Relaxed structures from a DFT study of Ru(PF3)5 adsorbed on Ru(0001) precovered with 2.5 I per nm²

They can include metastable forms and reference structures, such as a clean host or a free molecule. Learned potentials proposed many of the starting structures, and made any amorphous part.

A slab (F15I4P5Ru101), relaxed in rev-vdW-DF2 with the first 50 atoms held:
125
Lattice="13.5531 0 0 -6.7765 11.7373 0 0 0 30" pbc="T T F"
Ru 0 1.565 6
Ru 2.711 1.565 6
Ru 5.421 1.565 6
Ru 8.132 1.565 6
Ru 10.842 1.565 6
Ru -1.355 3.912 6
Ru 1.355 3.912 6
Ru 4.066 3.912 6
Ru 6.777 3.912 6
Ru 9.487 3.912 6
Ru -2.711 6.26 6
Ru 0 6.26 6
Ru 2.711 6.26 6
Ru 5.421 6.26 6
Ru 8.132 6.26 6
Ru -4.066 8.607 6
Ru -1.355 8.607 6
Ru 1.355 8.607 6
Ru 4.066 8.607 6
Ru 6.776 8.607 6
Ru -5.421 10.955 6
Ru -2.711 10.955 6
Ru 0 10.955 6
Ru 2.711 10.955 6
Ru 5.421 10.955 6
Ru 1.355 0.782 8.138
Ru 4.066 0.782 8.138
Ru 6.777 0.782 8.138
Ru 9.487 0.782 8.138
Ru 12.198 0.782 8.138
Ru 0 3.13 8.138
Ru 2.711 3.13 8.138
Ru 5.421 3.13 8.138
Ru 8.132 3.13 8.138
Ru 10.843 3.13 8.138
Ru -1.355 5.477 8.138
Ru 1.355 5.477 8.138
Ru 4.066 5.477 8.138
Ru 6.777 5.477 8.138
Ru 9.487 5.477 8.138
Ru -2.711 7.825 8.138
Ru 0 7.825 8.138
Ru 2.711 7.825 8.138
Ru 5.421 7.825 8.138
Ru 8.132 7.825 8.138
Ru -4.066 10.172 8.138
Ru -1.355 10.172 8.138
Ru 1.355 10.172 8.138
Ru 4.066 10.172 8.138
Ru 6.777 10.172 8.138
Ru 0.002 1.571 10.279
Ru 2.718 1.575 10.275
Ru 5.417 1.563 10.281
Ru 8.135 1.561 10.277
Ru 10.831 1.566 10.276
Ru -1.354 3.913 10.266
Ru 1.359 3.91 10.28
Ru 4.057 3.917 10.276
Ru 6.773 3.919 10.276
Ru 9.493 3.919 10.27
Ru -2.712 6.268 10.281
Ru 0.004 6.267 10.277
Ru 2.715 6.261 10.281
Ru 5.418 6.263 10.278
Ru 8.132 6.26 10.283
Ru -4.068 8.607 10.272
Ru -1.349 8.605 10.267
Ru 1.357 8.604 10.275
Ru 4.068 8.606 10.273
Ru 6.773 8.597 10.265
Ru -5.42 10.948 10.28
Ru 0.005 10.947 10.275
Ru 5.421 10.948 10.277
Ru -2.709 10.955 10.268
Ru 2.71 10.955 10.28
Ru 1.349 0.805 12.336
Ru 6.808 0.779 12.339
Ru 9.497 0.752 12.333
Ru 12.178 0.758 12.337
Ru 2.714 3.15 12.335
Ru 8.141 3.146 12.342
Ru 10.832 3.126 12.346
Ru 1.392 5.496 12.331
Ru 4.058 5.489 12.342
Ru 6.779 5.516 12.336
Ru 9.457 5.516 12.329
Ru -2.716 7.799 12.328
Ru 0.016 7.826 12.334
Ru 2.712 7.826 12.347
Ru 5.414 7.811 12.338
Ru 8.136 7.802 12.335
Ru -4.057 10.15 12.347
Ru 1.378 10.152 12.334
Ru 4.031 10.156 12.337
Ru 4.054 0.785 12.358
Ru 0.014 3.151 12.358
Ru 5.408 3.15 12.354
Ru -1.351 5.512 12.357
Ru -1.332 10.15 12.355
Ru 6.766 10.143 12.351
I 6.82 2.371 14.576
I -1.404 3.96 14.58
I -2.688 10.895 14.589
I 6.759 11.713 14.573
F 1.729 5.311 15.627
F 1.072 10.362 15.568
F 4.123 5.616 15.696
F 3.454 10.728 15.717
F -0.359 7.62 15.866
F 5.507 8.361 15.954
P 2.283 10.05 16.538
P 2.839 5.955 16.553
P 0.321 7.712 17.275
P 4.786 8.302 17.342
Ru 2.549 8.006 17.422
F 2.962 4.729 17.55
F 2.029 11.271 17.519
F -0.313 6.428 17.921
F -0.621 8.796 17.913
F 5.707 7.241 18.041
F 5.392 9.606 17.975
P 2.498 8.008 19.66
F 1.994 6.726 20.44
F 1.594 9.059 20.425
F 3.835 8.241 20.477

A slab (F15I4P5Ru101), relaxed in rev-vdW-DF2 with the first 50 atoms held:
125
Lattice="13.5531 0 0 -6.7765 11.7373 0 0 0 30" pbc="T T F"
Ru 0 1.565 6
Ru 2.711 1.565 6
Ru 5.421 1.565 6
Ru 8.132 1.565 6
Ru 10.842 1.565 6
Ru -1.355 3.912 6
Ru 1.355 3.912 6
Ru 4.066 3.912 6
Ru 6.777 3.912 6
Ru 9.487 3.912 6
Ru -2.711 6.26 6
Ru 0 6.26 6
Ru 2.711 6.26 6
Ru 5.421 6.26 6
Ru 8.132 6.26 6
Ru -4.066 8.607 6
Ru -1.355 8.607 6
Ru 1.355 8.607 6
Ru 4.066 8.607 6
Ru 6.776 8.607 6
Ru -5.421 10.955 6
Ru -2.711 10.955 6
Ru 0 10.955 6
Ru 2.711 10.955 6
Ru 5.421 10.955 6
Ru 1.355 0.782 8.138
Ru 4.066 0.782 8.138
Ru 6.777 0.782 8.138
Ru 9.487 0.782 8.138
Ru 12.198 0.782 8.138
Ru 0 3.13 8.138
Ru 2.711 3.13 8.138
Ru 5.421 3.13 8.138
Ru 8.132 3.13 8.138
Ru 10.843 3.13 8.138
Ru -1.355 5.477 8.138
Ru 1.355 5.477 8.138
Ru 4.066 5.477 8.138
Ru 6.777 5.477 8.138
Ru 9.487 5.477 8.138
Ru -2.711 7.825 8.138
Ru 0 7.825 8.138
Ru 2.711 7.825 8.138
Ru 5.421 7.825 8.138
Ru 8.132 7.825 8.138
Ru -4.066 10.172 8.138
Ru -1.355 10.172 8.138
Ru 1.355 10.172 8.138
Ru 4.066 10.172 8.138
Ru 6.777 10.172 8.138
Ru 0.001 1.572 10.281
Ru 2.716 1.572 10.279
Ru 5.429 1.566 10.275
Ru 8.122 1.566 10.274
Ru 10.836 1.572 10.285
Ru -1.356 3.917 10.271
Ru 1.363 3.914 10.281
Ru 4.066 3.91 10.274
Ru 6.775 3.916 10.281
Ru 9.481 3.911 10.268
Ru -2.71 6.269 10.276
Ru 0.002 6.255 10.271
Ru 2.71 6.262 10.278
Ru 5.427 6.259 10.273
Ru 8.129 6.26 10.276
Ru -4.062 8.6 10.273
Ru -1.363 8.607 10.271
Ru 1.364 8.604 10.277
Ru 4.065 8.594 10.27
Ru 6.775 8.609 10.271
Ru -5.428 10.949 10.282
Ru 5.428 10.948 10.281
Ru -2.715 10.958 10.274
Ru -0.001 10.964 10.277
Ru 2.712 10.955 10.275
Ru 1.358 0.791 12.342
Ru 6.778 0.825 12.339
Ru 12.203 0.764 12.33
Ru 5.431 3.145 12.337
Ru 8.113 3.136 12.335
Ru 2.728 3.168 12.34
Ru 1.402 5.487 12.328
Ru 4.069 5.474 12.341
Ru 6.78 5.474 12.341
Ru 9.451 5.5 12.326
Ru -2.745 7.805 12.335
Ru 0.008 7.81 12.342
Ru 2.744 7.79 12.337
Ru 5.429 7.81 12.333
Ru 8.132 7.813 12.336
Ru 4.082 10.146 12.346
Ru 6.778 10.124 12.34
Ru -1.352 10.172 12.341
Ru 1.351 10.171 12.34
Ru 4.08 0.804 12.353
Ru 9.47 0.794 12.353
Ru 0.015 3.137 12.354
Ru 10.822 3.152 12.352
Ru -1.362 5.497 12.351
Ru -4.08 10.151 12.35
I -1.359 3.955 14.582
I -0.004 9.377 14.577
I -4.065 11.733 14.577
I 4.075 11.688 14.577
F 2.522 3.494 15.642
F 7.188 5.484 15.613
F 1.631 5.739 15.646
F 6.274 7.714 15.744
F 5.563 2.86 15.903
F 3.278 8.316 16.036
P 2.518 4.791 16.552
P 6.305 6.371 16.577
P 5.28 3.477 17.313
P 3.543 7.631 17.42
F 1.339 4.322 17.507
Ru 4.413 5.552 17.471
F 7.479 6.792 17.555
F 4.47 2.281 17.931
F 6.674 3.195 17.978
F 2.134 7.874 18.07
F 4.333 8.8 18.109
P 4.432 5.482 19.709
F 3.708 4.294 20.463
F 5.805 5.387 20.488
F 3.803 6.677 20.535

A slab (F15I4P5Ru101), relaxed in rev-vdW-DF2 with the first 50 atoms held:
125
Lattice="13.5531 0 0 -6.7765 11.7373 0 0 0 30" pbc="T T F"
Ru 0 1.565 6
Ru 2.711 1.565 6
Ru 5.421 1.565 6
Ru 8.132 1.565 6
Ru 10.842 1.565 6
Ru -1.355 3.912 6
Ru 1.355 3.912 6
Ru 4.066 3.912 6
Ru 6.777 3.912 6
Ru 9.487 3.912 6
Ru -2.711 6.26 6
Ru 0 6.26 6
Ru 2.711 6.26 6
Ru 5.421 6.26 6
Ru 8.132 6.26 6
Ru -4.066 8.607 6
Ru -1.355 8.607 6
Ru 1.355 8.607 6
Ru 4.066 8.607 6
Ru 6.776 8.607 6
Ru -5.421 10.955 6
Ru -2.711 10.955 6
Ru 0 10.955 6
Ru 2.711 10.955 6
Ru 5.421 10.955 6
Ru 1.355 0.782 8.138
Ru 4.066 0.782 8.138
Ru 6.777 0.782 8.138
Ru 9.487 0.782 8.138
Ru 12.198 0.782 8.138
Ru 0 3.13 8.138
Ru 2.711 3.13 8.138
Ru 5.421 3.13 8.138
Ru 8.132 3.13 8.138
Ru 10.843 3.13 8.138
Ru -1.355 5.477 8.138
Ru 1.355 5.477 8.138
Ru 4.066 5.477 8.138
Ru 6.777 5.477 8.138
Ru 9.487 5.477 8.138
Ru -2.711 7.825 8.138
Ru 0 7.825 8.138
Ru 2.711 7.825 8.138
Ru 5.421 7.825 8.138
Ru 8.132 7.825 8.138
Ru -4.066 10.172 8.138
Ru -1.355 10.172 8.138
Ru 1.355 10.172 8.138
Ru 4.066 10.172 8.138
Ru 6.777 10.172 8.138
Ru 0.002 1.565 10.277
Ru 2.708 1.567 10.271
Ru 5.424 1.564 10.267
Ru 8.136 1.555 10.278
Ru 10.838 1.561 10.281
Ru -1.353 3.916 10.267
Ru 1.362 3.914 10.271
Ru 4.066 3.917 10.277
Ru 6.768 3.912 10.28
Ru 9.491 3.909 10.281
Ru -2.701 6.268 10.281
Ru 0.004 6.263 10.274
Ru 2.709 6.262 10.283
Ru 5.409 6.271 10.269
Ru 8.13 6.266 10.282
Ru -4.063 8.605 10.278
Ru -1.353 8.609 10.274
Ru 1.358 8.607 10.28
Ru 4.066 8.606 10.271
Ru 6.771 8.605 10.275
Ru -2.708 10.949 10.278
Ru -5.425 10.954 10.261
Ru 0.003 10.951 10.279
Ru 2.712 10.953 10.278
Ru 5.418 10.952 10.28
Ru 1.361 0.798 12.35
Ru 4.075 0.785 12.335
Ru 9.502 0.755 12.336
Ru 12.161 0.762 12.319
Ru 8.153 3.126 12.336
Ru 2.689 3.16 12.322
Ru 1.397 5.496 12.333
Ru 4.051 5.489 12.335
Ru 6.757 5.5 12.346
Ru 9.479 5.509 12.338
Ru -2.695 7.844 12.337
Ru 0.009 7.837 12.34
Ru 2.707 7.823 12.345
Ru 5.403 7.832 12.332
Ru 8.134 7.825 12.327
Ru -1.339 10.122 12.333
Ru 1.368 10.162 12.336
Ru 4.053 10.169 12.342
Ru 6.798 0.762 12.363
Ru 0.025 3.128 12.351
Ru 5.401 3.132 12.351
Ru 10.853 3.109 12.356
Ru -1.344 5.502 12.358
Ru -4.049 10.155 12.358
Ru 6.753 10.157 12.363
I 5.399 1.53 14.586
I -1.313 3.906 14.583
I 8.116 4.747 14.579
I -5.442 10.966 14.577
F 4.318 5.301 15.566
F 1.598 10.269 15.64
F 4.011 10.415 15.604
F 1.914 5.103 15.688
F 5.92 7.955 15.817
F 0.02 7.587 15.901
P 3.119 5.707 16.517
P 2.847 9.843 16.511
P 5.238 7.916 17.228
P 0.744 7.629 17.288
Ru 2.992 7.775 17.377
F 3.275 4.482 17.513
F 2.788 11.07 17.512
F 0.05 6.384 17.948
F 6.105 6.772 17.868
F 5.959 9.156 17.867
F -0.105 8.767 17.96
P 3.002 7.783 19.616
F 2.319 6.597 20.41
F 4.381 7.796 20.395
F 2.303 8.964 20.404

A slab (F15I4P5Ru101), relaxed in rev-vdW-DF2 with the first 50 atoms held:
125
Lattice="13.5531 0 0 -6.7765 11.7373 0 0 0 30" pbc="T T F"
Ru 0 1.565 6
Ru 2.711 1.565 6
Ru 5.421 1.565 6
Ru 8.132 1.565 6
Ru 10.842 1.565 6
Ru -1.355 3.912 6
Ru 1.355 3.912 6
Ru 4.066 3.912 6
Ru 6.777 3.912 6
Ru 9.487 3.912 6
Ru -2.711 6.26 6
Ru 0 6.26 6
Ru 2.711 6.26 6
Ru 5.421 6.26 6
Ru 8.132 6.26 6
Ru -4.066 8.607 6
Ru -1.355 8.607 6
Ru 1.355 8.607 6
Ru 4.066 8.607 6
Ru 6.776 8.607 6
Ru -5.421 10.955 6
Ru -2.711 10.955 6
Ru 0 10.955 6
Ru 2.711 10.955 6
Ru 5.421 10.955 6
Ru 1.355 0.782 8.138
Ru 4.066 0.782 8.138
Ru 6.777 0.782 8.138
Ru 9.487 0.782 8.138
Ru 12.198 0.782 8.138
Ru 0 3.13 8.138
Ru 2.711 3.13 8.138
Ru 5.421 3.13 8.138
Ru 8.132 3.13 8.138
Ru 10.843 3.13 8.138
Ru -1.355 5.477 8.138
Ru 1.355 5.477 8.138
Ru 4.066 5.477 8.138
Ru 6.777 5.477 8.138
Ru 9.487 5.477 8.138
Ru -2.711 7.825 8.138
Ru 0 7.825 8.138
Ru 2.711 7.825 8.138
Ru 5.421 7.825 8.138
Ru 8.132 7.825 8.138
Ru -4.066 10.172 8.138
Ru -1.355 10.172 8.138
Ru 1.355 10.172 8.138
Ru 4.066 10.172 8.138
Ru 6.777 10.172 8.138
Ru 0.011 1.563 10.275
Ru 2.716 1.567 10.277
Ru 5.422 1.563 10.276
Ru 8.121 1.571 10.276
Ru 10.842 1.571 10.283
Ru -1.354 3.911 10.268
Ru 1.368 3.911 10.277
Ru 4.066 3.907 10.273
Ru 6.777 3.917 10.28
Ru 9.482 3.904 10.276
Ru -2.705 6.263 10.278
Ru 0.004 6.254 10.267
Ru 2.708 6.26 10.277
Ru 5.427 6.26 10.275
Ru 8.125 6.258 10.274
Ru -4.064 8.614 10.274
Ru -1.352 8.612 10.27
Ru 1.364 8.603 10.278
Ru 4.066 8.594 10.272
Ru 6.766 8.614 10.268
Ru -5.422 10.954 10.28
Ru -2.719 10.959 10.272
Ru -0.002 10.963 10.28
Ru 2.712 10.956 10.274
Ru 5.428 10.951 10.284
Ru 1.382 0.772 12.336
Ru 4.058 0.795 12.341
Ru 6.762 0.822 12.339
Ru 9.472 0.796 12.349
Ru 12.221 0.757 12.341
Ru 2.732 3.127 12.341
Ru 5.424 3.135 12.341
Ru 8.107 3.126 12.335
Ru -1.335 5.471 12.341
Ru 1.401 5.484 12.327
Ru 4.066 5.471 12.338
Ru 6.745 5.456 12.341
Ru 9.456 5.475 12.336
Ru -2.717 7.833 12.338
Ru 0.023 7.807 12.341
Ru 2.742 7.786 12.338
Ru 5.414 7.814 12.328
Ru 4.08 10.147 12.348
Ru -4.083 10.212 12.335
Ru 1.352 10.169 12.34
Ru 6.808 10.165 12.337
Ru 0.032 3.117 12.355
Ru 10.836 3.142 12.357
Ru 8.11 7.839 12.351
Ru -1.367 10.195 12.351
I -1.29 3.929 14.59
I -4.083 7.076 14.573
I 0.004 9.357 14.569
I 4.055 11.697 14.575
F 6.828 1.052 15.585
F 6.244 6.048 15.65
F 4.438 0.716 15.687
F 3.846 5.776 15.688
F 2.413 3.04 15.966
F 8.301 3.699 15.951
P 5.602 1.358 16.542
P 5.113 5.434 16.57
P 7.593 3.648 17.348
P 3.119 3.124 17.36
F 5.825 0.111 17.499
Ru 5.36 3.388 17.459
F 4.991 6.675 17.548
F 2.485 1.85 18.021
F 8.512 2.569 18.028
F 2.208 4.22 18.018
F 8.234 4.939 17.976
P 5.384 3.382 19.698
F 6.214 2.28 20.474
F 4.027 3.23 20.499
F 5.956 4.632 20.483

A slab (F15I4P5Ru101), relaxed in rev-vdW-DF2 with the first 50 atoms held:
125
Lattice="13.5531 0 0 -6.7765 11.7373 0 0 0 30" pbc="T T F"
Ru 0 1.565 6
Ru 2.711 1.565 6
Ru 5.421 1.565 6
Ru 8.132 1.565 6
Ru 10.842 1.565 6
Ru -1.355 3.912 6
Ru 1.355 3.912 6
Ru 4.066 3.912 6
Ru 6.777 3.912 6
Ru 9.487 3.912 6
Ru -2.711 6.26 6
Ru 0 6.26 6
Ru 2.711 6.26 6
Ru 5.421 6.26 6
Ru 8.132 6.26 6
Ru -4.066 8.607 6
Ru -1.355 8.607 6
Ru 1.355 8.607 6
Ru 4.066 8.607 6
Ru 6.776 8.607 6
Ru -5.421 10.955 6
Ru -2.711 10.955 6
Ru 0 10.955 6
Ru 2.711 10.955 6
Ru 5.421 10.955 6
Ru 1.355 0.782 8.138
Ru 4.066 0.782 8.138
Ru 6.777 0.782 8.138
Ru 9.487 0.782 8.138
Ru 12.198 0.782 8.138
Ru 0 3.13 8.138
Ru 2.711 3.13 8.138
Ru 5.421 3.13 8.138
Ru 8.132 3.13 8.138
Ru 10.843 3.13 8.138
Ru -1.355 5.477 8.138
Ru 1.355 5.477 8.138
Ru 4.066 5.477 8.138
Ru 6.777 5.477 8.138
Ru 9.487 5.477 8.138
Ru -2.711 7.825 8.138
Ru 0 7.825 8.138
Ru 2.711 7.825 8.138
Ru 5.421 7.825 8.138
Ru 8.132 7.825 8.138
Ru -4.066 10.172 8.138
Ru -1.355 10.172 8.138
Ru 1.355 10.172 8.138
Ru 4.066 10.172 8.138
Ru 6.777 10.172 8.138
Ru 0.005 1.562 10.278
Ru 2.711 1.559 10.274
Ru 5.417 1.561 10.277
Ru 8.129 1.562 10.279
Ru 10.846 1.568 10.259
Ru -1.357 3.914 10.28
Ru 1.358 3.907 10.283
Ru 4.063 3.908 10.275
Ru 6.777 3.912 10.268
Ru 9.488 3.914 10.275
Ru -2.715 6.259 10.275
Ru -0.006 6.258 10.261
Ru 2.711 6.253 10.282
Ru 5.426 6.259 10.283
Ru 8.135 6.263 10.275
Ru -4.066 8.606 10.28
Ru -1.359 8.61 10.273
Ru 1.348 8.609 10.281
Ru 4.068 8.607 10.268
Ru 6.785 8.611 10.273
Ru -5.422 10.953 10.272
Ru -2.713 10.956 10.277
Ru -0.002 10.956 10.275
Ru 2.707 10.956 10.281
Ru 5.427 10.955 10.279
Ru 6.767 0.736 12.333
Ru 1.371 0.777 12.341
Ru 4.055 0.77 12.334
Ru 0.037 3.106 12.32
Ru 2.706 3.114 12.336
Ru 8.119 3.134 12.339
Ru 4.041 5.449 12.317
Ru 9.512 5.506 12.329
Ru -2.749 7.848 12.329
Ru 2.721 7.826 12.34
Ru 8.15 7.825 12.335
Ru -4.063 10.17 12.341
Ru -1.359 10.182 12.339
Ru 1.311 10.198 12.329
Ru 4.068 10.159 12.34
Ru 6.828 10.185 12.329
Ru 9.472 0.772 12.353
Ru 12.225 0.771 12.356
Ru 5.398 3.115 12.363
Ru 10.841 3.144 12.352
Ru -1.378 5.473 12.359
Ru 1.378 5.456 12.361
Ru 6.788 5.493 12.354
Ru -0.008 7.844 12.353
Ru 5.445 7.824 12.354
I 10.848 1.566 14.573
I 6.761 3.922 14.584
I -0.005 6.258 14.575
I 4.069 8.595 14.585
F 0.936 1.957 15.688
F 3.253 2.635 15.697
F -4.41 8.774 15.756
F -2.092 9.443 15.765
F 5.663 0.602 15.989
F 6.766 10.725 15.956
P 2.228 1.832 16.594
P -3.396 9.594 16.646
P 4.965 0.475 17.385
P -6.135 10.966 17.361
Ru -3.978 11.593 17.494
F 1.871 3.032 17.567
F -3.058 8.422 17.659
F 13.096 0.18 17.961
F 5.378 1.871 17.977
F 6.977 9.625 18.05
F -0.738 11.317 18.101
P -4.012 11.612 19.732
F 4.024 0.403 20.533
F 1.658 0.713 20.492
F -4.218 10.262 20.532

A slab (F15I4P5Ru101), relaxed in rev-vdW-DF2 with the first 50 atoms held:
125
Lattice="13.5531 0 0 -6.7765 11.7373 0 0 0 30" pbc="T T F"
Ru 0 1.565 6
Ru 2.711 1.565 6
Ru 5.421 1.565 6
Ru 8.132 1.565 6
Ru 10.842 1.565 6
Ru -1.355 3.912 6
Ru 1.355 3.912 6
Ru 4.066 3.912 6
Ru 6.776 3.912 6
Ru 9.487 3.912 6
Ru -2.711 6.26 6
Ru 0 6.26 6
Ru 2.711 6.26 6
Ru 5.421 6.26 6
Ru 8.132 6.26 6
Ru -4.066 8.607 6
Ru -1.355 8.607 6
Ru 1.355 8.607 6
Ru 4.066 8.607 6
Ru 6.776 8.607 6
Ru -5.421 10.955 6
Ru -2.711 10.955 6
Ru 0 10.955 6
Ru 2.711 10.955 6
Ru 5.421 10.955 6
Ru 1.355 0.782 8.138
Ru 4.066 0.782 8.138
Ru 6.776 0.782 8.138
Ru 9.487 0.782 8.138
Ru 12.198 0.782 8.138
Ru 0 3.13 8.138
Ru 2.711 3.13 8.138
Ru 5.421 3.13 8.138
Ru 8.132 3.13 8.138
Ru 10.842 3.13 8.138
Ru -1.355 5.477 8.138
Ru 1.355 5.477 8.138
Ru 4.066 5.477 8.138
Ru 6.776 5.477 8.138
Ru 9.487 5.477 8.138
Ru -2.711 7.825 8.138
Ru 0 7.825 8.138
Ru 2.711 7.825 8.138
Ru 5.421 7.825 8.138
Ru 8.132 7.825 8.138
Ru -4.066 10.172 8.138
Ru -1.355 10.172 8.138
Ru 1.355 10.172 8.138
Ru 4.066 10.172 8.138
Ru 6.776 10.172 8.138
Ru -0.001 1.555 10.274
Ru 2.701 1.572 10.273
Ru 5.422 1.571 10.273
Ru 8.133 1.568 10.274
Ru 10.852 1.559 10.28
Ru -1.353 3.916 10.273
Ru 1.364 3.911 10.282
Ru 4.063 3.912 10.282
Ru 6.771 3.916 10.276
Ru 9.486 3.92 10.276
Ru -2.721 6.264 10.274
Ru 0.001 6.264 10.28
Ru 2.72 6.266 10.266
Ru 5.424 6.252 10.275
Ru 8.129 6.259 10.276
Ru -4.066 8.615 10.28
Ru -1.354 8.596 10.266
Ru 1.354 8.607 10.28
Ru 4.065 8.604 10.281
Ru 6.779 8.604 10.272
Ru -2.715 10.948 10.278
Ru 2.7 10.95 10.27
Ru -5.408 10.959 10.273
Ru 0.003 10.951 10.279
Ru 5.421 10.962 10.278
Ru 1.354 0.784 12.327
Ru 6.772 0.782 12.338
Ru 9.488 0.77 12.339
Ru 12.232 0.788 12.338
Ru 2.738 3.123 12.34
Ru 10.844 3.126 12.341
Ru 5.405 3.172 12.336
Ru -1.369 5.5 12.347
Ru 4.074 5.465 12.334
Ru 6.777 5.473 12.338
Ru 9.466 5.519 12.338
Ru -2.726 7.827 12.333
Ru 0.011 7.848 12.337
Ru 2.681 7.823 12.336
Ru 8.164 7.807 12.337
Ru 1.366 10.136 12.335
Ru -4.08 10.156 12.339
Ru 4.049 10.168 12.347
Ru 4.047 0.794 12.353
Ru 0.013 3.111 12.351
Ru 8.123 3.154 12.353
Ru 1.383 5.491 12.357
Ru 5.426 7.8 12.354
Ru -1.354 10.143 12.356
Ru 6.796 10.182 12.352
I 9.501 2.337 14.578
I -0.008 4.719 14.569
I 5.418 9.373 14.575
I -1.338 11.733 14.573
F -4.528 10.206 15.629
F 0.143 0.88 15.707
F 2.769 2.707 15.688
P 3.092 2.432 17.212
F 4.654 2.68 17.166
P -4.408 10.323 17.203
P 0.288 0.976 17.265
F -3.135 9.403 17.396
F -0.391 2.377 17.478
F 8.041 9.239 17.541
F 12.625 0.067 17.671
F 2.675 3.865 17.741
Ru 2.292 0.589 18.208
F -1.235 11.648 18.249
P 4.306 0.218 19.163
F 4.94 1.351 20.042
P 1.343 0.735 20.232
F -2.325 10.762 20.169
F 0.315 1.899 20.535
F -6.334 11.291 20.776
F 2.257 0.9 21.513

A slab (I4Ru100), relaxed in rev-vdW-DF2 with the first 50 atoms held:
104
Lattice="13.5531 0 0 -6.7765 11.7373 0 0 0 30" pbc="T T F"
Ru 0 1.565 6
Ru 2.711 1.565 6
Ru 5.421 1.565 6
Ru 8.132 1.565 6
Ru 10.842 1.565 6
Ru -1.355 3.912 6
Ru 1.355 3.912 6
Ru 4.066 3.912 6
Ru 6.777 3.912 6
Ru 9.487 3.912 6
Ru -2.711 6.26 6
Ru 0 6.26 6
Ru 2.711 6.26 6
Ru 5.421 6.26 6
Ru 8.132 6.26 6
Ru -4.066 8.607 6
Ru -1.355 8.607 6
Ru 1.355 8.607 6
Ru 4.066 8.607 6
Ru 6.776 8.607 6
Ru -5.421 10.955 6
Ru -2.711 10.955 6
Ru 0 10.955 6
Ru 2.711 10.955 6
Ru 5.421 10.955 6
Ru 1.355 0.782 8.138
Ru 4.066 0.782 8.138
Ru 6.777 0.782 8.138
Ru 9.487 0.782 8.138
Ru 12.198 0.782 8.138
Ru 0 3.13 8.138
Ru 2.711 3.13 8.138
Ru 5.421 3.13 8.138
Ru 8.132 3.13 8.138
Ru 10.843 3.13 8.138
Ru -1.355 5.477 8.138
Ru 1.355 5.477 8.138
Ru 4.066 5.477 8.138
Ru 6.777 5.477 8.138
Ru 9.487 5.477 8.138
Ru -2.711 7.825 8.138
Ru 0 7.825 8.138
Ru 2.711 7.825 8.138
Ru 5.421 7.825 8.138
Ru 8.132 7.825 8.138
Ru -4.066 10.172 8.138
Ru -1.355 10.172 8.138
Ru 1.355 10.172 8.138
Ru 4.066 10.172 8.138
Ru 6.777 10.172 8.138
Ru 0.011 1.563 10.274
Ru 2.716 1.567 10.276
Ru 5.422 1.561 10.275
Ru 8.121 1.57 10.276
Ru 10.842 1.571 10.282
Ru -1.354 3.911 10.268
Ru 1.368 3.911 10.277
Ru 4.065 3.907 10.273
Ru 6.778 3.917 10.28
Ru 9.483 3.903 10.275
Ru -2.705 6.263 10.278
Ru 0.004 6.255 10.268
Ru 2.709 6.259 10.279
Ru 5.428 6.259 10.275
Ru 8.124 6.257 10.274
Ru -4.064 8.614 10.275
Ru -1.353 8.611 10.271
Ru 1.364 8.603 10.279
Ru 4.066 8.594 10.272
Ru 6.765 8.614 10.267
Ru -5.422 10.954 10.28
Ru -2.719 10.959 10.271
Ru -0.003 10.963 10.279
Ru 2.712 10.956 10.274
Ru 5.428 10.951 10.283
Ru 1.382 0.772 12.336
Ru 4.06 0.795 12.341
Ru 6.761 0.822 12.339
Ru 9.472 0.795 12.35
Ru 12.222 0.757 12.339
Ru 2.732 3.126 12.34
Ru 5.425 3.131 12.34
Ru 8.106 3.124 12.335
Ru -1.335 5.472 12.341
Ru 1.402 5.485 12.328
Ru 4.067 5.472 12.341
Ru 6.744 5.457 12.341
Ru 9.455 5.473 12.335
Ru -2.719 7.831 12.341
Ru 0.021 7.809 12.343
Ru 2.742 7.785 12.339
Ru 5.414 7.811 12.329
Ru 4.08 10.147 12.345
Ru -4.083 10.212 12.335
Ru 1.351 10.17 12.339
Ru 6.807 10.165 12.336
Ru 0.033 3.117 12.353
Ru 10.836 3.142 12.356
Ru 8.109 7.838 12.35
Ru -1.368 10.197 12.352
I -1.289 3.928 14.583
I 9.455 7.063 14.573
I 0 9.378 14.569
I 4.065 11.692 14.571
